Relaxed point defects in SO8La4Se2Cu2 (Ccce)

Each is one defect in a periodic cell, named by the atoms that it adds and removes. Nearby atoms may have rearranged, and its site needn't be the most stable one. Unless it was free, the lattice is the bulk crystal's, which may come from another functional.

La in place of one Se atom (Cu16La33O64S8Se15, charge +1, atomic moments summing to 1.3 μB), relaxed in r2SCAN:
136
Lattice="0 11.6202 0 0 0 11.6203 16.1007 2.9051 5.8102" pbc="T T T"
S 0.003 5.81 0.012
O 0.909 0.852 0.799
O 0.908 6.655 0.82
O 3.699 4.392 1.424
O 3.703 10.203 1.416
O 3.709 1.485 1.466
O 3.696 7.295 1.471
O 0.904 3.699 2.055
O 0.891 9.541 2.105
S 0.001 2.891 2.9
La 4.925 2.909 2.889
La 2.486 5.816 2.896
Se 6.609 5.822 2.907
La 4.92 8.73 2.887
La 2.494 11.63 2.894
Se 6.63 11.622 2.924
O 0.905 2.079 3.742
O 0.889 7.9 3.771
Cu 8.068 7.355 4.236
O 3.697 4.339 4.32
Cu 8.067 4.331 4.325
O 3.696 10.151 4.323
O 3.7 1.434 4.37
Cu 8.038 1.478 4.391
O 3.704 7.243 4.37
Cu 8.037 10.107 4.367
O 0.894 5.01 4.967
O 0.889 10.752 4.995
La 2.489 2.91 5.798
Se 6.583 2.933 5.782
La 11.192 2.944 5.834
La 4.918 5.814 5.798
La 13.667 5.811 5.815
Se 9.462 5.86 5.78
La 2.495 8.718 5.803
Se 6.609 8.699 5.8
La 11.196 8.679 5.823
La 4.918 11.625 5.802
Se 9.461 11.615 5.836
La 13.731 11.619 5.854
O 0.887 0.803 6.632
O 0.887 6.655 6.628
O 15.185 7.916 6.667
O 15.201 13.722 6.659
Cu 8.067 4.334 7.248
O 12.425 4.337 7.24
O 3.694 4.389 7.227
O 12.445 10.13 7.235
O 3.696 10.198 7.231
O 3.687 1.483 7.274
Cu 8.032 1.56 7.262
O 12.412 7.236 7.294
O 3.698 7.289 7.279
Cu 8.065 7.328 7.33
Cu 8.033 10.098 7.287
O 12.447 13.06 7.279
O 0.9 3.712 7.874
O 15.184 4.954 7.909
O 0.89 9.548 7.879
O 15.194 10.777 7.918
La 11.135 11.623 8.521
Se 6.609 11.658 8.641
S 0.004 2.9 8.724
La 4.916 2.912 8.703
Se 9.502 2.913 8.72
La 13.603 2.881 8.74
La 2.484 5.813 8.709
Se 6.587 5.816 8.671
La 11.193 5.786 8.684
La 4.916 8.724 8.709
La 13.606 8.728 8.742
La 2.485 11.628 8.71
S 16.094 11.618 8.74
Se 9.493 8.76 8.799
O 15.201 6.641 9.525
O 0.898 7.888 9.527
O 15.153 12.439 9.549
O 0.911 2.096 9.566
O 3.694 4.343 10.128
Cu 8.033 4.385 10.095
O 12.447 4.387 10.135
Cu 8.043 7.199 10.106
O 3.703 10.155 10.131
O 3.705 1.437 10.176
O 3.692 7.246 10.182
O 12.474 7.214 10.185
O 12.231 10.2 10.213
Cu 8.068 10.364 10.202
O 12.219 13.025 10.26
Cu 8.124 12.835 10.397
O 15.19 3.698 10.777
O 0.902 4.963 10.824
O 15.156 9.547 10.799
O 0.901 10.782 10.804
S 0.002 0.007 11.616
La 2.486 2.913 11.612
Se 6.617 2.971 11.582
La 11.132 3.105 11.611
La 4.916 5.816 11.612
Se 9.473 5.798 11.63
La 13.736 5.764 11.627
La 11.207 8.41 11.641
La 2.494 8.723 11.612
Se 6.625 8.681 11.588
S 16.092 8.726 11.615
La 4.928 11.637 11.6
La 13.708 11.609 11.631
S 16.093 14.498 11.618
La 10.551 11.473 11.768
O 15.192 7.891 12.441
O 15.155 13.689 12.442
Cu 7.856 10.568 12.639
Cu 8.072 13.001 12.859
O 12.337 10.146 13.038
O 12.446 4.34 13.066
Cu 8.041 4.358 13.124
O 12.479 7.166 13.12
Cu 8.034 7.288 13.112
O 12.239 12.983 13.089
O 15.198 4.952 13.73
O 15.172 10.802 13.695
Se 9.501 8.847 14.403
Se 9.476 2.844 14.491
La 13.606 2.885 14.52
La 13.628 8.728 14.518
S 16.096 11.624 14.519
La 11.196 5.8 14.568
La 11.193 11.629 14.837
O 15.189 6.647 15.338
O 15.184 12.444 15.35
O 12.412 4.381 15.961
O 12.418 7.285 16.01
O 12.474 10.179 16.027
O 12.464 13.111 16.069
O 15.183 3.714 16.586
O 15.202 9.528 16.596

La in place of one Se atom (Cu16La33O64S8Se15, charge +3), loosely relaxed in r2SCAN:
136
Lattice="0 11.6202 0 0 0 11.6203 16.1007 2.9051 5.8102" pbc="T T T"
O 0.883 0.849 0.794
O 0.881 6.667 0.807
O 3.697 4.38 1.422
O 3.69 10.188 1.424
O 3.7 1.47 1.468
O 3.695 7.286 1.464
O 0.881 3.699 2.051
O 0.862 9.549 2.108
La 4.907 2.901 2.891
La 2.478 5.807 2.884
Se 6.594 5.802 2.918
La 4.906 8.719 2.889
La 2.482 11.628 2.894
Se 6.684 11.62 2.891
O 0.881 2.09 3.754
O 0.857 7.891 3.765
O 3.675 4.332 4.325
Cu 8.06 4.324 4.32
Cu 8.05 7.307 4.287
O 3.695 10.153 4.326
O 3.695 1.426 4.372
Cu 8.032 1.514 4.365
O 3.684 7.238 4.364
Cu 7.992 10.109 4.393
O 0.859 5.017 4.972
O 0.857 10.758 4.983
La 2.482 2.899 5.806
Se 6.593 2.924 5.797
La 11.177 2.963 5.813
La 4.897 5.807 5.799
Se 9.464 5.817 5.814
La 13.681 5.813 5.81
La 2.506 8.715 5.805
Se 6.588 8.679 5.803
La 11.178 8.665 5.809
S 16.084 8.717 5.814
La 4.908 11.621 5.807
Se 9.441 11.632 5.821
La 13.741 11.621 5.813
O 0.86 0.793 6.643
O 0.856 6.674 6.631
O 15.166 7.921 6.665
O 15.173 13.721 6.653
O 12.417 4.335 7.24
O 3.685 4.377 7.234
Cu 8.035 10.071 7.221
O 12.431 10.143 7.208
O 3.696 10.192 7.244
O 3.689 1.467 7.283
Cu 8.012 1.565 7.275
Cu 8.05 4.288 7.305
O 12.415 7.238 7.29
O 3.685 7.28 7.285
Cu 8.062 7.328 7.326
O 12.439 13.051 7.257
O 0.878 3.715 7.858
O 15.164 4.951 7.914
O 0.857 9.542 7.852
O 15.165 10.784 7.905
La 11.124 11.613 8.403
La 4.905 2.898 8.713
La 13.6 2.904 8.72
La 2.48 5.799 8.716
Se 6.591 5.806 8.674
La 11.173 5.809 8.663
S 16.084 5.8 8.711
La 4.908 8.716 8.72
La 13.599 8.72 8.717
La 2.481 11.62 8.721
Se 6.7 11.607 8.709
S 16.075 11.612 8.728
Se 9.503 2.849 8.793
Se 9.503 8.771 8.778
O 15.172 6.652 9.515
O 0.86 7.881 9.506
O 0.885 2.109 9.564
O 15.121 12.427 9.551
O 3.698 4.332 10.14
Cu 8.002 4.393 10.099
O 12.434 4.417 10.139
Cu 8.038 7.219 10.075
O 3.696 10.144 10.141
O 3.703 1.425 10.184
O 3.685 7.241 10.186
O 12.438 7.254 10.193
O 12.184 10.261 10.212
O 12.187 13.033 10.269
Cu 8.161 10.361 10.368
Cu 8.135 12.828 10.406
O 15.164 3.714 10.783
O 0.882 4.962 10.821
O 15.119 9.556 10.811
O 0.88 10.766 10.805
La 2.474 2.903 11.615
Se 6.684 2.898 11.61
La 11.118 3.236 11.609
La 4.905 5.809 11.611
Se 9.442 5.822 11.632
La 13.741 5.808 11.62
La 11.123 8.401 11.635
La 2.483 8.715 11.614
Se 6.699 8.71 11.609
S 16.073 8.732 11.626
La 4.919 11.614 11.614
La 10.826 11.622 11.627
La 13.895 11.621 11.618
S 16.074 14.509 11.61
O 15.12 13.685 12.424
O 15.163 7.909 12.454
Cu 8.13 10.409 12.835
Cu 8.157 12.879 12.871
O 12.436 4.372 13.05
O 12.191 10.214 12.981
O 12.182 12.986 13.035
Cu 8.031 4.368 13.13
O 12.435 7.209 13.101
Cu 8.015 7.284 13.192
O 15.172 4.961 13.724
O 15.121 10.815 13.683
Se 9.495 2.855 14.469
La 13.598 2.905 14.523
S 16.084 5.815 14.525
La 13.601 8.72 14.524
Se 9.506 8.804 14.477
S 16.073 11.63 14.508
La 11.175 5.815 14.58
La 11.123 11.636 14.853
O 15.165 6.664 15.322
O 15.163 12.456 15.332
O 12.415 4.385 15.953
O 12.417 7.291 16.002
O 12.441 10.195 15.989
O 12.434 13.105 16.039
O 15.165 3.703 16.573
O 15.172 9.52 16.583
S 16.084 2.905 17.421

La in place of one Se atom (Cu16La33O64S8Se15, charge +5), loosely relaxed in r2SCAN:
136
Lattice="0 11.6202 0 0 0 11.6203 16.1007 2.9051 5.8102" pbc="T T T"
S 0.006 5.814 0.018
O 0.911 0.854 0.772
O 0.896 6.69 0.805
O 3.704 4.382 1.425
O 3.688 10.19 1.426
O 3.713 1.465 1.475
O 3.693 7.286 1.462
O 0.908 3.675 2.045
O 0.842 9.564 2.151
S 0.008 2.882 2.901
La 4.859 2.918 2.918
La 2.444 5.812 2.883
Se 6.569 5.805 2.933
La 4.853 8.705 2.909
La 2.466 11.626 2.895
Se 6.772 11.61 2.859
O 0.899 2.089 3.769
O 0.829 7.895 3.8
O 3.634 4.334 4.329
Cu 8.069 7.251 4.332
O 3.688 10.16 4.333
O 3.693 1.423 4.376
Cu 8.044 1.577 4.41
Cu 8.041 4.372 4.37
O 3.651 7.243 4.365
Cu 8.048 10.04 4.429
O 0.828 5.057 4.963
O 0.833 10.735 4.982
La 2.449 2.894 5.807
Se 6.567 2.932 5.801
La 11.243 2.97 5.81
La 4.854 5.802 5.803
Se 9.519 5.817 5.817
La 13.753 5.812 5.811
La 2.455 8.725 5.806
Se 6.57 8.672 5.797
La 11.245 8.66 5.813
La 4.88 11.62 5.81
Se 9.44 11.623 5.815
La 13.806 11.624 5.81
O 0.827 6.707 6.632
O 15.192 13.739 6.649
O 0.837 0.758 6.656
O 15.199 7.931 6.698
Cu 8.028 1.58 7.193
Cu 8.067 4.332 7.249
O 12.477 4.338 7.237
O 3.655 4.374 7.239
Cu 8.039 10.016 7.191
O 12.481 10.142 7.216
O 3.69 10.193 7.25
O 3.674 1.461 7.278
O 12.478 7.239 7.288
O 3.65 7.278 7.283
Cu 8.041 7.286 7.283
O 12.49 13.049 7.259
O 0.887 3.715 7.836
O 0.833 9.546 7.822
O 15.198 4.924 7.919
O 15.169 10.778 7.914
La 11.165 11.612 8.362
S 0.004 2.923 8.713
La 4.855 2.91 8.697
Se 9.632 2.939 8.673
La 13.658 2.921 8.7
La 2.443 5.799 8.718
Se 6.574 5.799 8.671
La 11.243 5.815 8.657
La 4.86 8.698 8.7
Se 9.621 8.688 8.692
La 13.657 8.706 8.703
La 2.464 11.618 8.728
Se 6.769 11.616 8.754
S 16.053 11.614 8.756
O 15.19 6.644 9.499
O 0.837 7.875 9.469
O 0.911 2.134 9.565
O 15.07 12.414 9.565
Cu 7.955 1.765 9.837
Cu 7.945 9.862 9.876
Cu 8.044 4.428 10.044
Cu 8.042 7.188 10.017
O 3.701 4.339 10.142
O 12.48 4.408 10.14
O 3.703 10.144 10.146
O 3.712 1.418 10.183
O 3.677 7.246 10.187
O 12.491 7.262 10.196
O 12.032 10.3 10.268
O 12.021 12.973 10.297
O 15.169 3.712 10.773
O 0.906 4.955 10.85
O 15.064 9.572 10.832
O 0.899 10.75 10.807
S 0.009 0.001 11.6
La 2.478 2.897 11.615
Se 6.774 2.852 11.608
La 11.164 3.26 11.612
La 4.881 5.813 11.612
Se 9.441 5.815 11.623
La 13.802 5.812 11.623
La 11.164 8.366 11.631
La 2.468 8.721 11.618
Se 6.765 8.75 11.625
S 16.048 8.761 11.63
La 4.91 11.618 11.617
La 10.619 11.623 11.624
La 13.799 11.625 11.618
S 16.053 14.488 11.608
O 15.07 13.676 12.403
O 15.161 7.923 12.468
O 12.019 10.274 12.943
O 12.486 4.366 13.049
O 12.02 12.947 12.975
O 12.479 7.221 13.102
Cu 8.038 4.409 13.191
Cu 8.03 7.195 13.204
Cu 7.937 1.756 13.38
Cu 7.955 9.848 13.384
O 15.185 4.966 13.742
O 15.069 10.839 13.671
La 13.655 2.923 14.537
La 13.654 8.707 14.544
S 16.053 11.637 14.482
Se 9.611 2.946 14.558
La 11.245 5.818 14.588
Se 9.631 8.686 14.565
La 11.162 11.635 14.882
O 15.197 6.693 15.316
O 15.168 12.474 15.323
O 12.477 4.389 15.955
O 12.48 7.291 16.009
O 12.488 10.201 15.982
O 12.478 13.106 16.027
O 15.201 3.699 16.547
O 15.188 9.502 16.587

La in place of one Se atom (Cu16La33O64S8Se15, charge -1), loosely relaxed in r2SCAN:
136
Lattice="0 11.6202 0 0 0 11.6203 16.1007 2.9051 5.8102" pbc="T T T"
O 0.91 0.842 0.793
O 0.898 6.651 0.807
O 3.679 4.386 1.427
O 3.708 10.196 1.418
O 3.7 1.477 1.483
O 3.674 7.286 1.48
O 0.9 3.708 2.063
O 0.893 9.556 2.098
S 0.002 2.893 2.904
La 4.938 2.901 2.899
La 2.486 5.805 2.892
Se 6.591 5.785 2.904
La 4.928 8.71 2.887
La 2.499 11.614 2.898
Se 6.51 11.598 2.969
O 0.907 2.079 3.741
O 0.876 7.89 3.737
O 3.688 4.327 4.322
O 3.668 10.118 4.323
Cu 8.028 10.169 4.281
Cu 7.996 13.032 4.295
O 3.679 1.425 4.38
O 3.697 7.224 4.374
Cu 8.051 7.208 4.353
Cu 8.036 4.486 4.493
O 0.893 4.996 4.981
O 0.881 10.76 4.984
La 2.494 2.9 5.804
Se 6.593 2.902 5.801
La 11.17 2.958 5.792
La 4.933 5.798 5.799
La 13.655 5.821 5.823
La 2.482 8.699 5.8
Se 6.62 8.694 5.804
La 11.182 8.689 5.793
La 4.913 11.598 5.803
Se 9.468 11.604 5.79
La 13.717 11.623 5.755
Se 9.509 5.897 5.918
O 0.885 0.804 6.628
O 0.88 6.64 6.642
O 15.204 13.712 6.634
O 15.189 7.904 6.65
Cu 8.065 4.321 7.239
O 12.428 4.337 7.236
O 3.7 4.378 7.224
O 12.468 10.149 7.158
O 3.655 10.173 7.222
O 12.479 13.073 7.212
O 3.67 1.477 7.283
O 12.423 7.241 7.299
O 3.697 7.271 7.269
Cu 8.046 10.1 7.3
Cu 7.982 13.044 7.29
Cu 8.06 7.426 7.42
O 0.872 9.52 7.83
O 0.896 3.716 7.863
O 15.192 4.956 7.905
O 15.188 10.803 7.877
La 11.199 11.65 8.404
Se 6.528 11.56 8.607
S 0.002 2.905 8.714
La 4.928 2.89 8.71
Se 9.483 2.891 8.665
La 13.604 2.902 8.723
La 2.48 5.799 8.696
Se 6.615 5.811 8.676
La 11.184 5.798 8.692
La 4.921 8.714 8.713
La 13.604 8.733 8.737
La 2.505 11.61 8.715
S 16.086 11.625 8.716
Se 9.579 8.834 8.838
O 15.196 6.634 9.531
O 0.874 7.888 9.506
O 15.153 12.441 9.537
O 0.912 2.102 9.555
O 3.671 4.33 10.113
Cu 7.996 4.29 10.122
O 12.455 4.397 10.127
Cu 8.045 7.295 10.093
O 3.706 10.142 10.141
O 12.412 10.222 10.11
O 3.71 1.417 10.188
O 3.647 7.224 10.171
O 12.447 7.228 10.218
O 12.227 13.066 10.181
Cu 8.334 1.524 10.549
Cu 7.773 10.65 10.692
O 15.189 3.711 10.772
O 0.904 4.96 10.811
O 15.172 9.544 10.799
O 0.903 10.781 10.786
La 10.441 11.341 11.309
S 0.004 0.003 11.603
La 2.504 2.899 11.612
Se 6.499 2.981 11.594
La 11.135 3.07 11.635
S 0 5.803 11.618
La 4.913 5.809 11.594
Se 9.453 5.783 11.601
La 13.702 5.773 11.624
Se 6.532 8.6 11.563
La 2.506 8.717 11.614
S 16.087 8.717 11.619
La 4.974 11.639 11.629
La 13.652 11.616 11.603
S 16.088 14.505 11.611
La 11.143 8.407 11.697
O 15.177 7.887 12.439
O 15.149 13.697 12.43
Cu 8.695 13.026 12.945
Cu 8.028 4.267 13.019
O 12.22 10.138 12.993
O 12.278 13.004 13.036
O 12.443 4.356 13.08
O 12.454 7.174 13.129
Cu 7.962 7.278 13.069
Cu 8.416 10.612 13.195
O 15.199 4.958 13.718
O 15.139 10.792 13.682
La 13.604 2.897 14.508
La 13.596 8.725 14.514
S 16.079 11.616 14.486
La 11.163 5.793 14.591
Se 9.472 8.632 14.553
Se 9.461 3.03 14.662
La 11.132 11.653 14.671
O 15.189 6.652 15.329
O 15.183 12.463 15.308
O 12.427 4.396 15.971
O 12.432 7.29 16.015
O 12.453 10.183 15.952
O 12.447 13.132 16.014
O 15.191 3.719 16.578
O 15.195 9.515 16.578

La in place of one Se atom (Cu16La33O64S8Se15, charge -3, atomic moments summing to 1.2 μB), loosely relaxed in r2SCAN:
136
Lattice="0 11.6202 0 0 0 11.6203 16.1007 2.9051 5.8102" pbc="T T T"
O 0.905 0.845 0.797
O 0.884 6.663 0.794
O 3.638 4.411 1.436
O 3.715 10.22 1.41
O 3.716 1.497 1.465
O 3.64 7.303 1.499
O 0.895 3.721 2.06
O 0.904 9.568 2.095
S 0 2.896 2.893
La 4.945 2.925 2.877
La 2.472 5.826 2.903
Se 6.571 5.831 2.915
La 4.944 8.728 2.898
La 2.516 11.646 2.871
Se 6.582 11.714 2.994
O 0.906 2.068 3.713
O 0.88 7.895 3.725
O 3.691 4.352 4.317
Cu 8.037 4.354 4.289
O 3.669 10.153 4.3
O 3.664 1.459 4.368
Cu 8.055 1.517 4.415
O 3.666 7.244 4.371
Cu 8.046 7.186 4.425
Cu 7.955 10.179 4.351
O 0.882 5.019 4.989
O 0.885 10.799 4.977
La 2.476 2.937 5.787
La 11.151 2.93 5.826
Se 6.588 2.969 5.834
Se 9.538 5.691 5.799
La 4.925 5.837 5.79
La 13.628 5.807 5.807
La 2.486 8.731 5.786
Se 6.55 8.683 5.771
La 11.136 8.671 5.832
La 4.912 11.65 5.778
La 13.664 11.62 5.771
Se 9.401 11.594 5.898
O 0.884 0.822 6.64
O 0.88 6.676 6.638
O 15.19 7.904 6.633
O 15.209 13.706 6.626
Cu 7.948 7.096 7.058
O 12.428 4.331 7.238
O 3.666 4.42 7.217
O 12.481 10.095 7.174
O 3.632 10.2 7.196
O 12.484 13.085 7.225
O 3.605 1.545 7.255
O 12.433 7.216 7.281
O 3.677 7.308 7.273
Cu 8.05 4.331 7.373
Cu 7.96 1.566 7.452
O 0.879 3.741 7.872
O 15.183 4.977 7.888
O 0.87 9.539 7.861
O 15.188 10.823 7.87
Cu 8.484 10.786 8.134
Se 9.441 8.405 8.504
La 11.258 11.601 8.525
Se 6.205 11.711 8.572
La 4.906 2.934 8.708
La 13.599 2.905 8.736
La 2.473 5.831 8.7
Se 6.559 5.824 8.713
La 11.175 5.798 8.686
La 4.932 8.733 8.686
La 13.618 8.708 8.719
La 2.513 11.647 8.7
S 16.09 11.639 8.71
Se 9.509 2.952 8.807
O 15.209 6.633 9.539
O 0.874 7.906 9.536
O 15.172 12.455 9.538
O 0.893 2.12 9.557
O 3.643 4.355 10.12
O 3.678 10.143 10.116
O 12.407 10.209 10.134
Cu 8.129 12.219 10.062
O 3.673 1.45 10.2
Cu 7.979 4.404 10.191
O 12.456 4.424 10.152
O 3.645 7.245 10.167
O 12.471 7.242 10.17
O 12.359 13.121 10.222
Cu 8.034 7.303 10.291
Cu 8.672 9.849 10.366
O 15.188 3.747 10.791
O 0.89 4.987 10.783
O 15.171 9.571 10.799
O 0.91 10.798 10.778
La 10.433 11.698 11.529
S 0.003 0.006 11.6
La 2.498 2.916 11.614
S 16.088 2.91 11.615
La 4.904 5.821 11.624
La 13.678 5.826 11.634
Se 6.401 8.609 11.631
La 11.178 8.551 11.613
La 2.518 8.741 11.61
S 16.081 8.75 11.626
La 5.004 11.638 11.584
La 13.656 11.643 11.633
Se 6.511 3.081 11.677
La 11.124 3.142 11.654
Se 9.477 5.826 11.686
O 15.161 13.707 12.429
O 15.172 7.928 12.453
Cu 7.871 12.548 12.5
Cu 8.402 10.008 12.721
O 12.254 10.183 13.034
O 12.443 4.384 13.077
O 12.447 7.203 13.142
Cu 7.993 7.363 13.073
O 12.318 13.037 13.091
Cu 8.05 4.311 13.156
O 15.188 4.978 13.714
O 15.148 10.802 13.708
La 13.562 2.879 14.516
S 16.084 5.828 14.527
La 13.544 8.748 14.522
S 16.078 11.632 14.515
Se 9.535 2.933 14.585
La 11.142 5.816 14.582
Se 9.458 8.655 14.636
La 11.047 11.637 14.72
O 15.166 6.662 15.333
O 15.175 12.47 15.336
O 12.423 4.388 15.966
O 12.4 7.29 16.022
O 12.391 10.189 15.977
O 12.407 13.106 16.032
O 15.189 3.723 16.58
O 15.17 9.531 16.576
S 16.088 8.723 17.412

La in place of one Se atom (Cu16La33O64S8Se15, charge +2, atomic moments summing to 0.7 μB), loosely relaxed in r2SCAN:
136
Lattice="0 11.6202 0 0 0 11.6203 16.1007 2.9051 5.8102" pbc="T T T"
O 0.891 0.851 0.795
O 0.887 6.659 0.812
O 3.689 4.381 1.423
O 3.684 10.188 1.425
O 3.692 1.472 1.469
O 3.686 7.285 1.467
O 0.889 3.7 2.049
O 0.874 9.554 2.109
La 4.904 2.9 2.894
La 2.473 5.807 2.888
Se 6.589 5.799 2.918
La 4.901 8.718 2.893
La 2.478 11.626 2.897
Se 6.634 11.618 2.925
O 0.888 2.088 3.748
O 0.875 7.888 3.755
O 3.675 4.332 4.327
Cu 8.059 4.326 4.323
Cu 8.052 7.318 4.272
O 3.684 10.148 4.328
O 3.683 1.428 4.376
Cu 8.033 1.498 4.374
O 3.682 7.236 4.366
Cu 8.008 10.109 4.393
O 0.872 5.018 4.966
O 0.875 10.77 4.982
La 2.474 2.902 5.807
Se 6.588 2.922 5.797
La 11.187 2.95 5.815
La 4.9 5.811 5.8
Se 9.453 5.817 5.815
La 13.666 5.815 5.811
La 2.498 8.71 5.805
Se 6.584 8.679 5.803
La 11.186 8.677 5.805
S 16.089 8.713 5.815
La 4.903 11.619 5.806
Se 9.461 11.629 5.818
La 13.735 11.622 5.813
O 0.873 0.796 6.648
O 0.874 6.664 6.632
O 15.171 7.916 6.662
O 15.184 13.721 6.651
O 12.417 4.335 7.24
O 3.684 4.379 7.23
Cu 8.035 10.087 7.212
O 12.447 10.133 7.204
O 3.686 10.19 7.241
O 3.68 1.47 7.28
Cu 8.026 1.555 7.269
Cu 8.052 4.274 7.316
O 12.409 7.239 7.288
O 3.683 7.28 7.287
Cu 8.06 7.327 7.326
O 12.452 13.06 7.252
O 0.886 3.721 7.865
O 15.17 4.954 7.91
O 0.875 9.543 7.861
O 15.176 10.791 7.903
La 11.159 11.613 8.45
La 4.901 2.896 8.711
La 13.606 2.891 8.728
La 2.478 5.799 8.715
Se 6.586 5.802 8.676
La 11.184 5.805 8.677
S 16.089 5.801 8.708
La 4.907 8.717 8.717
La 13.602 8.727 8.726
La 2.479 11.622 8.718
Se 6.658 11.613 8.683
S 16.084 11.616 8.731
Se 9.489 2.827 8.809
Se 9.487 8.779 8.783
O 15.183 6.653 9.516
O 0.873 7.878 9.507
O 0.891 2.109 9.563
O 15.144 12.429 9.559
O 3.691 4.332 10.137
Cu 8.019 4.387 10.102
O 12.454 4.417 10.131
Cu 8.037 7.212 10.087
O 3.686 10.141 10.139
O 3.695 1.425 10.184
O 3.679 7.24 10.185
O 12.452 7.248 10.183
O 12.228 10.245 10.201
Cu 8.111 10.307 10.327
O 12.237 13.039 10.255
Cu 8.024 12.765 10.469
O 15.176 3.719 10.79
O 0.889 4.961 10.821
O 15.14 9.562 10.808
O 0.888 10.775 10.802
La 2.47 2.905 11.613
Se 6.64 2.922 11.61
La 11.156 3.185 11.614
La 4.902 5.81 11.612
Se 9.46 5.819 11.628
La 13.736 5.811 11.621
La 11.155 8.451 11.63
La 2.48 8.714 11.617
Se 6.656 8.683 11.613
S 16.082 8.735 11.619
La 4.909 11.612 11.613
La 10.677 11.621 11.624
La 13.802 11.621 11.617
S 16.083 14.51 11.615
O 15.176 7.906 12.446
O 15.142 13.682 12.427
Cu 8.015 10.473 12.788
Cu 8.105 12.929 12.932
O 12.238 10.21 12.994
O 12.233 13.003 13.043
Cu 8.033 4.377 13.115
O 12.451 4.379 13.061
O 12.45 7.21 13.109
Cu 8.026 7.272 13.178
O 15.183 4.965 13.721
O 15.143 10.813 13.678
Se 9.481 2.851 14.466
La 13.603 2.901 14.515
S 16.089 5.818 14.527
La 13.606 8.731 14.513
Se 9.487 8.821 14.451
S 16.083 11.626 14.506
La 11.184 5.817 14.569
La 11.157 11.637 14.8
O 15.171 6.664 15.326
O 15.175 12.451 15.334
O 12.411 4.387 15.956
O 12.415 7.291 16.001
O 12.455 10.187 15.991
O 12.451 13.115 16.039
O 15.172 3.71 16.576
O 15.182 9.521 16.585
S 16.09 2.909 17.421

La in place of one Se atom (Cu16La33O64S8Se15, charge -2, atomic moments summing to 0.7 μB), relaxed in r2SCAN:
136
Lattice="0 11.6202 0 0 0 11.6203 16.1007 2.9051 5.8102" pbc="T T T"
O 0.919 0.837 0.81
O 0.9 6.653 0.809
O 3.674 4.381 1.42
O 3.713 10.192 1.411
O 3.701 1.477 1.477
O 3.671 7.283 1.474
O 0.898 3.715 2.061
O 0.905 9.545 2.085
S 0 2.899 2.902
La 4.94 2.898 2.895
La 2.489 5.805 2.888
Se 6.574 5.777 2.902
La 4.933 8.704 2.882
La 2.506 11.609 2.892
Se 6.488 11.592 2.976
O 0.909 2.084 3.735
O 0.884 7.886 3.729
O 3.687 4.324 4.316
O 3.663 10.108 4.316
Cu 8.035 10.186 4.285
Cu 8.032 13.011 4.268
O 3.675 1.422 4.375
O 3.694 7.22 4.372
Cu 8.039 7.174 4.373
Cu 8.034 4.491 4.501
O 0.895 4.992 4.98
O 0.895 10.78 4.979
La 2.497 2.898 5.799
Se 6.582 2.893 5.786
La 11.167 2.967 5.796
La 4.935 5.795 5.794
La 13.641 5.832 5.832
La 2.478 8.694 5.795
Se 6.597 8.684 5.787
La 11.169 8.704 5.803
S 16.098 8.713 5.811
S 0 11.614 5.802
La 4.917 11.593 5.796
Se 9.47 11.613 5.786
La 13.683 11.624 5.769
Se 9.521 5.893 5.909
O 0.904 0.82 6.624
O 0.882 6.638 6.637
O 15.21 13.711 6.635
O 15.186 7.912 6.654
Cu 8.05 4.335 7.204
O 3.696 4.378 7.217
O 12.427 4.351 7.242
O 3.651 10.167 7.212
O 12.441 10.163 7.173
O 12.468 13.084 7.225
O 3.67 1.476 7.279
O 12.412 7.247 7.304
O 3.694 7.27 7.266
Cu 8.05 10.084 7.269
Cu 7.98 13.051 7.293
Cu 8.057 7.394 7.375
O 0.901 3.722 7.868
O 15.194 4.962 7.9
O 0.886 9.522 7.852
O 15.187 10.805 7.876
La 11.154 11.698 8.439
Se 9.481 2.937 8.624
Se 6.517 11.548 8.571
S 0.005 2.906 8.712
La 4.934 2.888 8.7
La 13.602 2.908 8.73
La 2.478 5.799 8.693
Se 6.593 5.792 8.661
La 11.167 5.811 8.705
La 4.932 8.707 8.704
La 2.513 11.607 8.711
S 16.092 11.624 8.709
Se 9.55 8.802 8.806
La 13.566 8.754 8.752
O 0.916 2.097 9.547
O 15.192 6.636 9.53
O 0.889 7.891 9.526
O 15.176 12.449 9.531
O 3.66 4.323 10.103
Cu 8.025 4.284 10.125
O 12.441 4.402 10.13
Cu 8.055 7.24 10.065
O 3.711 10.134 10.132
O 12.4 10.245 10.114
O 3.711 1.414 10.184
O 3.645 7.218 10.163
O 12.423 7.247 10.229
O 12.311 13.087 10.202
Cu 8.319 1.543 10.572
Cu 7.697 10.655 10.701
O 15.195 3.725 10.781
O 0.901 4.963 10.814
O 15.175 9.541 10.794
O 0.913 10.794 10.788
La 10.348 11.278 11.265
Se 6.519 8.555 11.542
S 0.011 0.007 11.613
La 2.507 2.896 11.608
Se 6.485 2.994 11.581
La 11.149 3.004 11.641
La 4.912 5.803 11.585
Se 9.453 5.774 11.611
La 13.667 5.78 11.625
La 2.512 8.715 11.608
S 16.087 8.715 11.616
La 4.985 11.636 11.626
La 13.648 11.625 11.611
La 11.101 8.439 11.744
O 15.18 7.885 12.438
O 15.181 13.707 12.44
Cu 8.03 4.263 13.013
O 12.291 10.149 13.01
Cu 8.801 12.973 12.958
O 12.429 4.357 13.08
O 12.444 7.182 13.141
Cu 7.961 7.283 13.079
O 12.386 13.039 13.091
Cu 8.391 10.573 13.207
O 15.205 4.964 13.711
O 15.16 10.788 13.702
La 13.615 2.907 14.519
La 13.595 8.731 14.521
S 16.09 11.617 14.506
La 11.158 5.793 14.597
Se 9.462 8.604 14.591
La 11.158 11.662 14.624
Se 9.449 3.049 14.673
O 15.193 6.646 15.332
O 15.194 12.461 15.328
O 12.43 4.406 15.977
O 12.43 7.297 16.025
O 12.444 10.186 15.956
O 12.443 13.137 16.026
O 15.203 3.734 16.595
O 15.196 9.523 16.582
